Relaxed surfaces of Mn3Al2B2 (Cmmm)

Miller indices refer to the conventional cell with roughly a = 2.9 Å, b = 17.3 Å, c = 2.8 Å. A slab's termination, or an adsorbate's site, needn't be the most stable one. Unless it was free, the lattice is the bulk crystal's, which may come from another functional.

A (061) slab (24 Al, 24 B and 36 Mn atoms), relaxed in r2SCAN:
84
Lattice="2.9584 0 0 0 24.9442 0 0 0 25.3226" pbc="T T F"
Al 1.479 0.031 7.168
Al 0 12.503 7.168
Mn 0 2.194 7.294
B 0 4.416 7.322
Mn 1.479 10.276 7.302
Mn 1.479 14.666 7.295
B 1.479 16.888 7.323
Mn 0 22.748 7.302
Al 0 8.09 7.515
Al 1.479 20.562 7.515
B 1.479 3.737 7.628
B 0 16.209 7.629
Mn 1.479 5.907 7.771
Mn 0 18.379 7.771
B 0 6.558 9.297
B 1.479 19.03 9.297
Al 1.479 2.117 9.447
Mn 1.479 12.432 9.431
Al 0 14.589 9.448
Mn 0 24.904 9.431
Mn 0 4.323 9.523
Al 0 10.263 9.538
Mn 1.479 16.795 9.524
Al 1.479 22.736 9.538
Mn 1.479 8.114 9.809
Mn 0 20.586 9.809
B 1.479 5.92 9.997
B 0 18.392 9.997
B 0 8.774 11.324
B 1.479 21.246 11.324
Mn 0 2.255 11.548
Mn 0 6.553 11.541
Mn 1.479 14.728 11.549
Mn 1.479 19.025 11.541
Al 1.479 0.115 11.582
Al 0 12.587 11.582
Al 1.479 4.379 11.678
Al 0 16.851 11.679
Mn 1.479 10.381 11.755
Mn 0 22.853 11.755
B 1.479 8.16 12.032
B 0 20.632 12.032
B 0 11.036 13.291
B 1.479 23.508 13.291
Al 1.479 2.344 13.644
Mn 0 8.814 13.568
Al 0 14.816 13.644
Mn 1.479 21.287 13.568
Al 1.479 6.608 13.741
Al 0 19.081 13.741
Mn 0 0.17 13.782
Mn 0 4.468 13.774
Mn 1.479 12.642 13.782
Mn 1.479 16.94 13.774
B 1.479 10.421 13.999
B 0 22.893 13.999
B 1.479 0.803 15.326
B 0 13.275 15.326
Mn 0 11.081 15.514
Mn 1.479 23.553 15.514
Mn 0 2.4 15.799
Al 1.479 8.932 15.784
Mn 1.479 14.872 15.799
Al 0 21.404 15.784
Al 1.479 4.607 15.875
Mn 0 6.764 15.892
Al 0 17.079 15.875
Mn 1.479 19.236 15.892
B 0 0.165 16.026
B 1.479 12.637 16.026
Mn 1.479 0.816 17.551
Mn 0 13.288 17.551
B 1.479 2.987 17.694
B 0 15.459 17.694
Al 1.479 11.105 17.807
Al 0 23.578 17.807
B 0 2.307 18
Mn 0 4.53 18.028
Mn 0 8.919 18.02
B 1.479 14.779 18
Mn 1.479 17.002 18.029
Mn 1.479 21.391 18.02
Al 1.479 6.692 18.154
Al 0 19.165 18.154

A (041) slab (12 Al, 12 B and 18 Mn atoms, net moment 1.4 μB), relaxed in r2SCAN with the first 16 atoms held:
42
Lattice="2.9584 0 0 1.4792 10.4388 0 0 0 28.8239" pbc="T T F"
Mn 1.479 9.744 11.78
Al 1.479 1.482 12.092
Mn 2.958 3.57 12.468
Al 1.479 5.658 12.844
Mn 2.958 7.835 13.156
B 2.958 10.058 13.435
B 1.479 9.306 13.977
Mn 2.958 1.09 14.256
Al 1.479 3.267 14.568
Mn 2.958 5.355 14.944
Al 1.479 7.443 15.32
Mn 2.958 9.62 15.632
B 1.479 1.405 15.911
B 2.958 0.652 16.453
Mn 2.958 2.875 16.732
Al 1.479 5.052 17.044
Al 2.958 8.333 7.209
Mn 2.958 0.017 7.338
Al 1.479 2.201 7.796
Mn 2.958 4.346 8.201
B 2.958 6.5 8.533
B 1.479 5.746 8.915
Mn 1.479 7.899 9.376
Al 2.958 10.077 9.543
Mn 2.958 1.727 9.976
Al 1.479 3.845 10.337
Mn 2.958 6.017 10.734
B 2.958 8.259 10.982
B 1.479 7.507 11.534
Mn 2.958 7.16 17.414
Al 1.479 9.258 17.907
Mn 1.479 0.99 18.095
B 1.479 3.183 18.361
B 2.958 2.412 18.922
Mn 2.958 4.635 19.127
Al 1.479 6.806 19.499
Mn 2.958 8.888 20.144
Al 2.958 0.587 20.357
Mn 1.479 2.752 20.548
B 1.479 4.857 21.075
B 2.958 4.125 21.254
Mn 2.958 6.336 21.59
